Relaxed structures: Na5HCl4

Films of Na5HCl4 with (100) faces were cut to different thicknesses. Each has the bulk's composition, and bare surfaces. Indices refer to the conventional cell of the ordered crystal (I4/mmm). On the cubic axes of the simpler crystal in which H and Cl aren't told apart, (100) is of the type {110}. The in-plane lattice was held at the bulk's, and all atoms relaxed.

Na5HCl4 (I4/mmm), relaxed in WC (SIESTA):
{"group": "I4/mmm", "cell": {"a": 3.936, "c": 27.442}, "sites": [["Cl", "4e", 0, 0, 0.0974], ["Cl", "4e", 0, 0, 0.3025], ["H", "2b", 0, 0, 0.5], ["Na", "2a", 0, 0, 0], ["Na", "4e", 0, 0, 0.1998], ["Na", "4e", 0, 0, 0.4084]]}

The (100) surface of Na5HCl4 (I4/mmm), 3.9 Å film, relaxed in HSE06 (our DFT code):
20
Lattice="27.531 0 0 0 3.9452 0 0 0 14.9558" pbc="T T F"
Cl 10.976 1.973 6.156
Cl 16.555 1.973 6.156
Cl 5.403 1.973 6.516
Cl 22.128 1.973 6.516
Na 13.765 1.973 6.573
Na 8.224 1.973 6.691
Na 19.307 1.973 6.691
Na 2.6 1.973 7.11
Na 24.931 1.973 7.11
H 0 1.973 7.236
H 13.765 0 7.72
Na 11.165 0 7.846
Na 16.366 0 7.846
Na 5.541 0 8.265
Na 21.99 0 8.265
Na 0 0 8.383
Cl 8.363 0 8.44
Cl 19.168 0 8.44
Cl 2.789 0 8.8
Cl 24.742 0 8.8

The (100) surface of Na5HCl4 (I4/mmm), 3.9 Å film, relaxed in PBEsol (our DFT code):
20
Lattice="27.3039 0 0 0 3.9118 0 0 0 14.9558" pbc="T T F"
Cl 10.884 1.956 6.148
Cl 16.42 1.956 6.148
Cl 5.353 1.956 6.52
Cl 21.95 1.956 6.52
Na 13.652 1.956 6.551
Na 8.153 1.956 6.677
Na 19.151 1.956 6.677
Na 2.576 1.956 7.101
Na 24.728 1.956 7.101
H 0 1.956 7.239
H 13.652 0 7.717
Na 11.076 0 7.854
Na 16.228 0 7.854
Na 5.499 0 8.279
Na 21.805 0 8.279
Na 0 0 8.405
Cl 8.299 0 8.436
Cl 19.005 0 8.436
Cl 2.768 0 8.808
Cl 24.535 0 8.808

The (100) surface of Na5HCl4 (I4/mmm), 3.9 Å film, relaxed in r2SCAN (our DFT code):
20
Lattice="27.3502 0 0 0 3.9172 0 0 0 14.9558" pbc="T T F"
Cl 10.904 1.959 6.154
Cl 16.446 1.959 6.154
Cl 5.364 1.959 6.522
Cl 21.986 1.959 6.522
Na 13.675 1.959 6.553
Na 8.167 1.959 6.667
Na 19.183 1.959 6.667
Na 2.582 1.959 7.088
Na 24.768 1.959 7.088
H 0 1.959 7.223
H 13.675 0 7.733
Na 11.093 0 7.868
Na 16.257 0 7.868
Na 5.508 0 8.288
Na 21.842 0 8.288
Na 0 0 8.403
Cl 8.311 0 8.434
Cl 19.039 0 8.434
Cl 2.771 0 8.801
Cl 24.579 0 8.801

The (100) surface of Na5HCl4 (I4/mmm), 3.9 Å film, relaxed in WC (SIESTA):
20
Lattice="27.4436 0 0 0 3.9354 0 0 0 14.9558" pbc="T T F"
Cl 10.94 1.968 6.144
Cl 16.504 1.968 6.144
Cl 5.383 1.968 6.508
Cl 22.061 1.968 6.508
Na 13.722 1.968 6.577
Na 8.192 1.968 6.672
Na 19.252 1.968 6.672
Na 2.597 1.968 7.09
Na 24.847 1.968 7.09
H 0 1.968 7.21
H 13.722 0 7.745
Na 11.125 0 7.866
Na 16.319 0 7.866
Na 5.53 0 8.283
Na 21.913 0 8.283
Na 0 0 8.378
Cl 8.339 0 8.448
Cl 19.105 0 8.448
Cl 2.782 0 8.812
Cl 24.662 0 8.812

The (100) surface of Na5HCl4 (I4/mmm), 5.9 Å film, relaxed in HSE06 (our DFT code):
30
Lattice="27.531 0 0 0 3.9452 0 0 0 16.9115" pbc="T T F"
Cl 5.383 1.973 6.453
Cl 11.042 1.973 6.505
Cl 16.489 1.973 6.505
Cl 22.148 1.973 6.453
Na 2.476 1.973 6.621
Na 8.197 1.973 6.602
Na 19.334 1.973 6.602
Na 25.055 1.973 6.621
H 0 1.973 6.757
Na 13.765 1.973 6.842
Na 0 0 8.456
Cl 2.665 0 8.456
Na 5.426 0 8.456
Cl 8.228 0 8.456
Na 11.094 0 8.456
H 13.765 0 8.456
Na 16.437 0 8.456
Cl 19.303 0 8.456
Na 22.105 0 8.456
Cl 24.866 0 8.456
Na 13.765 1.973 10.069
H 0 1.973 10.154
Na 2.476 1.973 10.291
Na 8.197 1.973 10.309
Na 19.334 1.973 10.309
Na 25.055 1.973 10.291
Cl 11.042 1.973 10.407
Cl 16.489 1.973 10.407
Cl 5.383 1.973 10.459
Cl 22.148 1.973 10.459

The (100) surface of Na5HCl4 (I4/mmm), 5.9 Å film, relaxed in PBEsol (our DFT code):
30
Lattice="27.3039 0 0 0 3.9118 0 0 0 16.9115" pbc="T T F"
Cl 5.339 1.956 6.465
Cl 10.944 1.956 6.513
Cl 16.36 1.956 6.513
Cl 21.965 1.956 6.465
Na 2.465 1.956 6.622
Na 8.129 1.956 6.604
Na 19.175 1.956 6.604
Na 24.839 1.956 6.622
H 0 1.956 6.771
Na 13.652 1.956 6.848
Na 0 0 8.456
Cl 2.656 0 8.456
Na 5.389 0 8.456
Cl 8.166 0 8.456
Na 11 0 8.456
H 13.652 0 8.456
Na 16.303 0 8.456
Cl 19.138 0 8.456
Na 21.915 0 8.456
Cl 24.648 0 8.456
H 0 1.956 10.14
Na 13.652 1.956 10.064
Na 2.465 1.956 10.289
Na 8.129 1.956 10.307
Na 19.175 1.956 10.307
Na 24.839 1.956 10.289
Cl 5.339 1.956 10.447
Cl 10.944 1.956 10.398
Cl 16.36 1.956 10.398
Cl 21.965 1.956 10.447

The (100) surface of Na5HCl4 (I4/mmm), 5.9 Å film, relaxed in r2SCAN (our DFT code):
30
Lattice="27.3502 0 0 0 3.9172 0 0 0 16.9115" pbc="T T F"
Cl 5.351 1.959 6.463
Cl 10.962 1.959 6.51
Cl 16.388 1.959 6.51
Cl 21.999 1.959 6.463
Na 2.475 1.959 6.618
Na 8.145 1.959 6.598
Na 19.205 1.959 6.598
Na 24.876 1.959 6.618
H 0 1.959 6.763
Na 13.675 1.959 6.844
Na 0 0 8.456
Cl 2.661 0 8.456
Na 5.398 0 8.456
Cl 8.177 0 8.456
Na 11.013 0 8.456
H 13.675 0 8.456
Na 16.337 0 8.456
Cl 19.173 0 8.456
Na 21.953 0 8.456
Cl 24.69 0 8.456
H 0 1.959 10.148
Na 13.675 1.959 10.068
Na 2.475 1.959 10.293
Na 8.145 1.959 10.313
Na 19.205 1.959 10.313
Na 24.876 1.959 10.293
Cl 5.351 1.959 10.449
Cl 10.962 1.959 10.401
Cl 16.388 1.959 10.401
Cl 21.999 1.959 10.449

The (100) surface of Na5HCl4 (I4/mmm), 5.9 Å film, relaxed in WC (SIESTA):
30
Lattice="27.4436 0 0 0 3.9354 0 0 0 16.9115" pbc="T T F"
Cl 5.359 1.968 6.452
Cl 10.993 1.968 6.501
Cl 16.45 1.968 6.501
Cl 22.085 1.968 6.452
Na 2.472 1.968 6.611
Na 8.167 1.968 6.588
Na 19.277 1.968 6.588
Na 24.971 1.968 6.611
H 0 1.968 6.741
Na 13.722 1.968 6.84
Na 0 0 8.456
Cl 2.67 0 8.456
Na 5.418 0 8.456
Cl 8.204 0 8.456
Na 11.047 0 8.456
H 13.722 0 8.456
Na 16.397 0 8.456
Cl 19.239 0 8.456
Na 22.026 0 8.456
Cl 24.774 0 8.456
Na 13.722 1.968 10.071
H 0 1.968 10.171
Na 2.472 1.968 10.3
Na 8.167 1.968 10.324
Na 19.277 1.968 10.324
Na 24.971 1.968 10.3
Cl 10.993 1.968 10.41
Cl 16.45 1.968 10.41
Cl 5.359 1.968 10.459
Cl 22.085 1.968 10.459

The (100) surface of Na5HCl4 (I4/mmm), 7.8 Å film, relaxed in HSE06 (our DFT code):
40
Lattice="27.531 0 0 0 3.9452 0 0 0 18.8673" pbc="T T F"
Cl 10.971 1.973 6.251
Cl 16.56 1.973 6.251
Cl 5.32 1.973 6.471
Cl 22.211 1.973 6.471
Na 8.202 1.973 6.585
Na 19.329 1.973 6.585
Na 13.765 1.973 6.717
Na 2.55 1.973 6.882
Na 24.981 1.973 6.882
H 0 1.973 7.041
H 13.765 0 8.007
Na 11.174 0 8.068
Na 16.357 0 8.068
Na 0 0 8.39
Na 5.462 0 8.365
Cl 8.26 0 8.401
Cl 19.271 0 8.401
Na 22.069 0 8.365
Cl 2.657 0 8.689
Cl 24.874 0 8.689
Cl 11.109 1.973 10.178
Cl 16.422 1.973 10.178
Cl 5.506 1.973 10.466
Na 8.303 1.973 10.503
Na 13.765 1.973 10.477
Na 19.228 1.973 10.503
Cl 22.025 1.973 10.466
Na 2.592 1.973 10.799
Na 24.939 1.973 10.799
H 0 1.973 10.861
H 13.765 0 11.826
Na 11.216 0 11.985
Na 16.315 0 11.985
Na 0 0 12.15
Na 5.563 0 12.283
Na 21.968 0 12.283
Cl 8.445 0 12.397
Cl 19.086 0 12.397
Cl 2.794 0 12.616
Cl 24.737 0 12.616

The (100) surface of Na5HCl4 (I4/mmm), 7.8 Å film, relaxed in PBEsol (our DFT code):
40
Lattice="27.3039 0 0 0 3.9118 0 0 0 18.8673" pbc="T T F"
Cl 10.885 1.956 6.269
Cl 16.419 1.956 6.269
Cl 5.28 1.956 6.492
Cl 22.023 1.956 6.492
Na 8.127 1.956 6.595
Na 19.177 1.956 6.595
Na 13.652 1.956 6.728
Na 2.514 1.956 6.899
Na 24.79 1.956 6.899
H 0 1.956 7.082
Na 11.067 0 8.092
H 13.652 0 8.061
Na 16.237 0 8.092
Na 5.423 0 8.379
Cl 8.197 0 8.415
Cl 19.107 0 8.415
Na 21.88 0 8.379
Na 0 0 8.481
Cl 2.654 0 8.71
Cl 24.65 0 8.71
Cl 10.998 1.956 10.157
Cl 16.306 1.956 10.157
Na 13.652 1.956 10.386
Cl 5.455 1.956 10.452
Na 8.228 1.956 10.488
Na 19.075 1.956 10.488
Cl 21.849 1.956 10.452
H 0 1.956 10.807
Na 2.585 1.956 10.775
Na 24.719 1.956 10.775
H 13.652 0 11.785
Na 11.138 0 11.968
Na 16.166 0 11.968
Na 0 0 12.139
Na 5.525 0 12.272
Na 21.779 0 12.272
Cl 8.372 0 12.375
Cl 18.932 0 12.375
Cl 2.767 0 12.599
Cl 24.537 0 12.599

The (100) surface of Na5HCl4 (I4/mmm), 7.8 Å film, relaxed in r2SCAN (our DFT code):
40
Lattice="27.3502 0 0 0 3.9172 0 0 0 18.8673" pbc="T T F"
Cl 10.908 1.959 6.277
Cl 16.442 1.959 6.277
Cl 5.292 1.959 6.49
Cl 22.058 1.959 6.49
Na 8.139 1.959 6.584
Na 19.211 1.959 6.584
Na 13.675 1.959 6.732
Na 2.516 1.959 6.882
Na 24.835 1.959 6.882
H 0 1.959 7.065
Na 11.076 0 8.109
H 13.675 0 8.083
Na 16.274 0 8.109
Na 5.43 0 8.385
Cl 8.207 0 8.411
Cl 19.143 0 8.411
Na 21.92 0 8.385
Na 0 0 8.485
Cl 2.66 0 8.698
Cl 24.69 0 8.698
Cl 11.015 1.959 10.169
Cl 16.335 1.959 10.169
Na 13.675 1.959 10.382
Cl 5.468 1.959 10.456
Na 8.245 1.959 10.482
Na 19.105 1.959 10.482
Cl 21.882 1.959 10.456
H 0 1.959 10.784
Na 2.599 1.959 10.759
Na 24.751 1.959 10.759
H 13.675 0 11.802
Na 11.16 0 11.985
Na 16.191 0 11.985
Na 0 0 12.135
Na 5.536 0 12.284
Na 21.814 0 12.284
Cl 8.383 0 12.377
Cl 18.967 0 12.377
Cl 2.767 0 12.591
Cl 24.583 0 12.591

The (100) surface of Na5HCl4 (I4/mmm), 7.8 Å film, relaxed in WC (SIESTA):
40
Lattice="27.4436 0 0 0 3.9354 0 0 0 18.8673" pbc="T T F"
Cl 10.941 1.968 6.255
Cl 16.502 1.968 6.255
Cl 5.312 1.968 6.465
Cl 22.131 1.968 6.465
Na 8.168 1.968 6.59
Na 19.275 1.968 6.59
Na 13.722 1.968 6.751
Na 2.523 1.968 6.875
Na 24.92 1.968 6.875
H 0 1.968 7.046
Na 11.113 0 8.092
H 13.722 0 8.078
Na 16.331 0 8.092
Na 5.45 0 8.363
Cl 8.243 0 8.426
Cl 19.201 0 8.426
Na 21.994 0 8.363
Na 0 0 8.463
Cl 2.671 0 8.704
Cl 24.772 0 8.704
Cl 11.051 1.968 10.163
Cl 16.393 1.968 10.163
Cl 5.479 1.968 10.441
Na 13.722 1.968 10.404
Cl 21.965 1.968 10.441
Na 8.272 1.968 10.504
Na 19.172 1.968 10.504
H 0 1.968 10.789
Na 2.609 1.968 10.775
Na 24.834 1.968 10.775
H 13.722 0 11.821
Na 11.198 0 11.993
Na 16.245 0 11.993
Na 0 0 12.116
Na 5.553 0 12.277
Na 21.89 0 12.277
Cl 8.409 0 12.402
Cl 19.034 0 12.402
Cl 2.78 0 12.612
Cl 24.663 0 12.612
